Relaxed structures from a DFT study of aniline adsorbed on bare monoclinic HfO2(001)

They can include metastable forms and reference structures, such as a clean host or a free molecule. Learned potentials proposed many of the starting structures, and made any amorphous part.

A slab (C6H7Hf32NO64), relaxed in r2SCAN+rVV10 with the first 24 atoms held:
110
Lattice="10.179 0 0 0 10.3684 0 0 0 31" pbc="T T F"
O 4.043 3.686 5
O 9.132 3.686 5
O 4.043 8.87 5
O 9.132 8.87 5
O 1.29 1.035 5.263
O 6.38 1.035 5.263
O 1.29 6.219 5.263
O 6.38 6.219 5.263
Hf 2.806 4.949 5.895
Hf 7.896 4.949 5.895
Hf 2.806 10.133 5.895
Hf 7.896 10.133 5.895
Hf 0.106 2.399 6.099
Hf 5.196 2.399 6.099
Hf 0.106 7.583 6.099
Hf 5.196 7.583 6.099
O 1.55 3.67 6.667
O 6.64 3.67 6.667
O 1.55 8.854 6.667
O 6.64 8.854 6.667
O 3.633 1.3 6.998
O 8.723 1.3 6.998
O 3.633 6.484 6.998
O 8.723 6.484 6.998
O 3.925 3.968 7.594
O 9.02 3.966 7.587
O 3.923 9.148 7.596
O 9.014 9.152 7.595
O 0.875 1.601 7.984
O 5.963 1.601 7.99
O 0.873 6.787 7.988
O 5.958 6.792 7.993
Hf 2.462 2.817 8.472
Hf 7.556 2.817 8.465
Hf 2.462 7.999 8.477
Hf 7.552 8 8.471
Hf 4.746 0.233 8.817
Hf 9.835 0.24 8.817
Hf 4.743 5.423 8.819
Hf 9.835 5.422 8.817
O 1.236 4.186 9.287
O 6.334 4.2 9.267
O 1.231 9.365 9.291
O 6.317 9.355 9.296
O 3.198 1.32 9.728
O 8.288 1.325 9.723
O 3.189 6.497 9.733
O 8.282 6.507 9.729
O 3.594 3.862 10.207
O 8.69 3.868 10.19
O 3.582 9.032 10.219
O 8.669 9.047 10.212
O 0.473 1.018 10.639
O 5.542 0.984 10.648
O 0.46 6.196 10.651
O 5.539 6.175 10.672
Hf 7.137 4.945 11.104
Hf 2.058 4.971 11.112
Hf 2.045 10.137 11.117
Hf 7.123 10.124 11.123
Hf 4.323 2.367 11.457
Hf 9.421 2.384 11.451
Hf 4.314 7.544 11.5
Hf 9.399 7.556 11.469
O 5.971 3.512 11.871
O 0.845 3.592 11.935
O 0.795 8.796 11.939
O 5.902 8.768 11.969
O 7.954 1.226 12.333
O 2.839 1.245 12.356
O 2.829 6.418 12.366
O 7.93 6.4 12.353
O 3.184 3.904 12.931
O 8.295 3.88 12.9
O 3.142 9.103 12.923
O 8.229 9.071 12.94
O 0.148 1.541 13.267
O 5.232 1.507 13.262
O 0.114 6.727 13.28
O 5.192 6.73 13.335
Hf 6.741 2.748 13.764
Hf 1.593 2.816 13.803
Hf 1.578 7.997 13.819
Hf 6.647 7.984 13.859
Hf 9.087 0.23 14.025
Hf 3.967 0.255 14.044
Hf 9.039 5.443 14.037
Hf 3.952 5.39 14.128
O 5.63 4.167 14.527
O 0.424 4.184 14.67
O 0.415 9.37 14.691
O 5.462 9.361 14.702
O 7.855 1.473 14.941
O 2.709 6.794 14.936
O 2.772 1.57 14.968
O 7.832 6.719 14.951
H 3.197 3.319 16.124
N 3.298 4.338 16.156
H 2.412 4.768 16.413
H 3.937 6.808 16.932
C 4.381 4.709 17.031
H 5.053 2.685 17.272
C 4.626 6.054 17.295
C 5.251 3.728 17.494
C 5.769 6.409 18.006
C 6.385 4.095 18.201
H 5.968 7.457 18.197
H 7.067 3.328 18.547
C 6.653 5.438 18.451
H 7.548 5.722 18.991

A slab (C6H7Hf32NO64), relaxed in r2SCAN+rVV10 with the first 24 atoms held:
110
Lattice="10.179 0 0 0 10.3684 0 0 0 31" pbc="T T F"
O 4.043 3.686 5
O 9.132 3.686 5
O 4.043 8.87 5
O 9.132 8.87 5
O 1.29 1.035 5.263
O 6.38 1.035 5.263
O 1.29 6.219 5.263
O 6.38 6.219 5.263
Hf 2.806 4.949 5.895
Hf 7.896 4.949 5.895
Hf 2.806 10.133 5.895
Hf 7.896 10.133 5.895
Hf 0.106 2.399 6.099
Hf 5.196 2.399 6.099
Hf 0.106 7.583 6.099
Hf 5.196 7.583 6.099
O 1.55 3.67 6.667
O 6.64 3.67 6.667
O 1.55 8.854 6.667
O 6.64 8.854 6.667
O 3.633 1.3 6.998
O 8.723 1.3 6.998
O 3.633 6.484 6.998
O 8.723 6.484 6.998
O 3.925 3.968 7.594
O 9.019 3.967 7.587
O 3.923 9.149 7.596
O 9.014 9.152 7.595
O 0.874 1.601 7.984
O 5.962 1.601 7.989
O 0.873 6.787 7.988
O 5.958 6.791 7.992
Hf 2.461 2.818 8.472
Hf 7.555 2.818 8.466
Hf 2.462 8 8.478
Hf 7.551 8.001 8.472
Hf 4.745 0.234 8.816
Hf 9.834 0.241 8.817
Hf 4.742 5.424 8.819
Hf 9.834 5.423 8.817
O 1.234 4.186 9.286
O 6.331 4.198 9.27
O 1.23 9.366 9.29
O 6.316 9.356 9.296
O 3.197 1.32 9.728
O 8.287 1.326 9.723
O 3.188 6.497 9.733
O 8.281 6.507 9.729
O 3.592 3.862 10.206
O 8.687 3.869 10.192
O 3.581 9.032 10.219
O 8.668 9.048 10.212
O 0.471 1.018 10.638
O 5.542 0.986 10.648
O 0.458 6.197 10.651
O 5.538 6.177 10.671
Hf 7.134 4.946 11.105
Hf 2.055 4.97 11.112
Hf 2.044 10.138 11.116
Hf 7.121 10.124 11.124
Hf 4.322 2.369 11.457
Hf 9.417 2.382 11.451
Hf 4.311 7.543 11.5
Hf 9.398 7.557 11.469
O 5.963 3.521 11.88
O 0.841 3.592 11.935
O 0.794 8.796 11.938
O 5.9 8.768 11.968
O 7.95 1.226 12.333
O 2.837 1.246 12.355
O 2.826 6.418 12.366
O 7.929 6.401 12.353
O 3.18 3.904 12.93
O 8.289 3.882 12.903
O 3.14 9.103 12.921
O 8.226 9.071 12.94
O 0.143 1.54 13.266
O 5.229 1.51 13.263
O 0.112 6.728 13.281
O 5.19 6.727 13.335
Hf 1.59 2.814 13.801
Hf 6.733 2.754 13.772
Hf 1.575 7.999 13.819
Hf 6.645 7.982 13.858
Hf 9.081 0.232 14.026
Hf 3.966 0.254 14.043
Hf 9.038 5.443 14.037
Hf 3.946 5.389 14.13
O 5.621 4.168 14.548
O 0.424 4.184 14.669
O 0.411 9.372 14.689
O 5.462 9.362 14.698
O 7.85 1.478 14.942
O 2.71 6.798 14.935
O 2.769 1.566 14.966
O 7.827 6.714 14.951
H 3.192 3.3 16.085
N 3.26 4.321 16.137
H 2.348 4.714 16.361
C 4.276 4.703 17.085
H 3.724 6.776 17.065
H 5.045 2.706 17.259
C 4.424 6.04 17.444
C 5.166 3.743 17.555
C 5.482 6.409 18.268
C 6.217 4.124 18.374
H 5.601 7.45 18.54
H 6.912 3.374 18.731
C 6.382 5.459 18.729
H 7.209 5.755 19.362

A slab (C6H7Hf32NO64), relaxed in r2SCAN+rVV10 with the first 24 atoms held:
110
Lattice="10.179 0 0 0 10.3684 0 0 0 31" pbc="T T F"
O 4.043 3.686 5
O 9.132 3.686 5
O 4.043 8.87 5
O 9.132 8.87 5
O 1.29 1.035 5.263
O 6.38 1.035 5.263
O 1.29 6.219 5.263
O 6.38 6.219 5.263
Hf 2.806 4.949 5.895
Hf 7.896 4.949 5.895
Hf 2.806 10.133 5.895
Hf 7.896 10.133 5.895
Hf 0.106 2.399 6.099
Hf 5.196 2.399 6.099
Hf 0.106 7.583 6.099
Hf 5.196 7.583 6.099
O 1.55 3.67 6.667
O 6.64 3.67 6.667
O 1.55 8.854 6.667
O 6.64 8.854 6.667
O 3.633 1.3 6.998
O 8.723 1.3 6.998
O 3.633 6.484 6.998
O 8.723 6.484 6.998
O 3.923 3.964 7.596
O 9.014 3.968 7.595
O 3.925 9.152 7.594
O 9.02 9.151 7.587
O 0.873 1.603 7.987
O 5.958 1.608 7.992
O 0.874 6.786 7.984
O 5.963 6.785 7.99
Hf 2.462 2.816 8.477
Hf 7.552 2.817 8.471
Hf 2.462 8.002 8.472
Hf 7.556 8.002 8.465
Hf 4.743 0.239 8.819
Hf 9.835 0.238 8.817
Hf 4.746 5.418 8.816
Hf 9.835 5.425 8.817
O 1.231 4.182 9.29
O 6.317 4.171 9.296
O 1.235 9.371 9.287
O 6.334 9.385 9.267
O 3.189 1.314 9.733
O 8.282 1.323 9.729
O 3.198 6.504 9.728
O 8.288 6.51 9.723
O 3.582 3.849 10.219
O 8.669 3.864 10.211
O 3.594 9.047 10.207
O 8.69 9.053 10.19
O 0.473 6.203 10.638
O 5.542 6.169 10.647
O 0.459 1.013 10.651
O 5.539 0.992 10.672
Hf 7.123 4.941 11.123
Hf 2.046 4.954 11.117
Hf 7.137 10.13 11.104
Hf 2.057 10.156 11.112
Hf 4.314 2.361 11.499
Hf 9.399 2.373 11.468
Hf 4.323 7.552 11.457
Hf 9.421 7.569 11.451
O 0.795 3.613 11.938
O 5.97 8.699 11.872
O 0.845 8.778 11.935
O 5.902 3.585 11.969
O 7.954 6.412 12.333
O 2.828 1.236 12.365
O 7.93 1.217 12.353
O 2.839 6.431 12.356
O 3.141 3.92 12.922
O 8.228 3.888 12.94
O 3.183 9.09 12.932
O 8.294 9.066 12.9
O 0.113 1.544 13.28
O 5.192 1.547 13.335
O 0.147 6.727 13.267
O 5.232 6.692 13.261
Hf 1.577 2.815 13.818
Hf 6.74 7.934 13.765
Hf 1.593 8.002 13.804
Hf 6.647 2.801 13.859
Hf 9.039 0.26 14.037
Hf 3.967 5.441 14.044
Hf 9.086 5.417 14.025
Hf 3.952 0.208 14.129
O 5.629 9.352 14.53
O 0.415 4.188 14.691
O 5.461 4.178 14.702
O 0.425 9.37 14.67
O 2.707 1.612 14.934
O 7.855 6.66 14.941
O 7.831 1.534 14.951
O 2.774 6.756 14.968
H 3.216 8.511 16.129
N 3.304 9.531 16.159
H 2.411 9.95 16.412
H 3.891 1.643 16.943
C 4.377 9.922 17.039
C 4.592 0.903 17.309
H 5.091 7.912 17.276
C 5.264 8.958 17.504
C 5.721 1.279 18.031
H 5.896 2.33 18.229
C 6.384 9.346 18.222
C 6.622 0.325 18.48
H 7.08 8.592 18.571
H 7.505 0.625 19.029

A slab (C6H7Hf32NO64), relaxed in r2SCAN+rVV10 with the first 24 atoms held:
110
Lattice="10.179 0 0 0 10.3684 0 0 0 31" pbc="T T F"
O 4.043 3.686 5
O 9.132 3.686 5
O 4.043 8.87 5
O 9.132 8.87 5
O 1.29 1.035 5.263
O 6.38 1.035 5.263
O 1.29 6.219 5.263
O 6.38 6.219 5.263
Hf 2.806 4.949 5.895
Hf 7.896 4.949 5.895
Hf 2.806 10.133 5.895
Hf 7.896 10.133 5.895
Hf 0.106 2.399 6.099
Hf 5.196 2.399 6.099
Hf 0.106 7.583 6.099
Hf 5.196 7.583 6.099
O 1.55 3.67 6.667
O 6.64 3.67 6.667
O 1.55 8.854 6.667
O 6.64 8.854 6.667
O 3.633 1.3 6.998
O 8.723 1.3 6.998
O 3.633 6.484 6.998
O 8.723 6.484 6.998
O 3.924 3.965 7.596
O 9.014 3.968 7.595
O 3.924 9.152 7.596
O 9.018 9.151 7.589
O 0.873 1.603 7.987
O 5.96 1.605 7.99
O 0.875 6.786 7.983
O 5.963 6.785 7.988
Hf 2.461 2.817 8.478
Hf 7.551 2.818 8.471
Hf 2.46 8.003 8.473
Hf 7.555 8.002 8.468
Hf 4.743 0.24 8.819
Hf 9.834 0.239 8.817
Hf 4.745 5.42 8.815
Hf 9.834 5.427 8.817
O 1.231 4.185 9.291
O 6.314 4.172 9.298
O 1.232 9.369 9.29
O 6.329 9.379 9.275
O 3.192 1.316 9.729
O 8.283 1.326 9.729
O 3.198 6.504 9.728
O 8.288 6.512 9.723
O 3.583 3.851 10.219
O 8.667 3.868 10.211
O 3.59 9.048 10.212
O 8.687 9.056 10.197
O 0.461 1.017 10.649
O 0.475 6.211 10.635
O 5.545 6.176 10.646
O 5.544 0.999 10.665
Hf 7.12 4.941 11.125
Hf 2.048 4.963 11.115
Hf 7.135 10.134 11.108
Hf 2.053 10.153 11.117
Hf 4.315 2.36 11.494
Hf 9.398 2.375 11.465
Hf 4.326 7.557 11.46
Hf 9.423 7.57 11.457
O 0.789 3.627 11.936
O 5.958 8.721 11.894
O 0.841 8.783 11.947
O 5.906 3.578 11.97
O 7.954 6.409 12.333
O 2.838 1.231 12.356
O 7.932 1.22 12.354
O 2.838 6.441 12.354
O 3.139 3.929 12.919
O 8.23 3.883 12.942
O 8.291 9.066 12.909
O 3.18 9.093 12.951
O 0.119 1.548 13.272
O 5.199 1.531 13.334
O 0.146 6.724 13.27
O 5.238 6.687 13.255
Hf 1.556 2.847 13.815
Hf 6.726 7.943 13.778
Hf 1.612 7.978 13.812
Hf 6.662 2.781 13.856
Hf 9.068 0.244 14.033
Hf 3.985 5.429 14.047
Hf 9.069 5.427 14.026
Hf 3.924 0.238 14.135
O 5.606 9.325 14.587
O 0.387 4.199 14.703
O 5.49 4.168 14.689
O 0.445 9.36 14.686
O 2.685 1.639 14.903
O 7.847 6.675 14.945
O 7.841 1.493 14.959
O 2.783 6.733 14.963
N 3.349 9.673 16.226
H 3.808 8.772 16.332
H 2.344 9.563 16.352
H 5.902 0.033 16.523
C 3.857 0.318 17.122
C 5.216 0.622 17.119
H 1.908 0.846 17.847
H 6.73 1.946 17.842
C 2.967 1.075 17.875
C 5.674 1.705 17.865
C 3.436 2.146 18.619
C 4.79 2.47 18.611
H 2.738 2.738 19.198
H 5.149 3.318 19.182
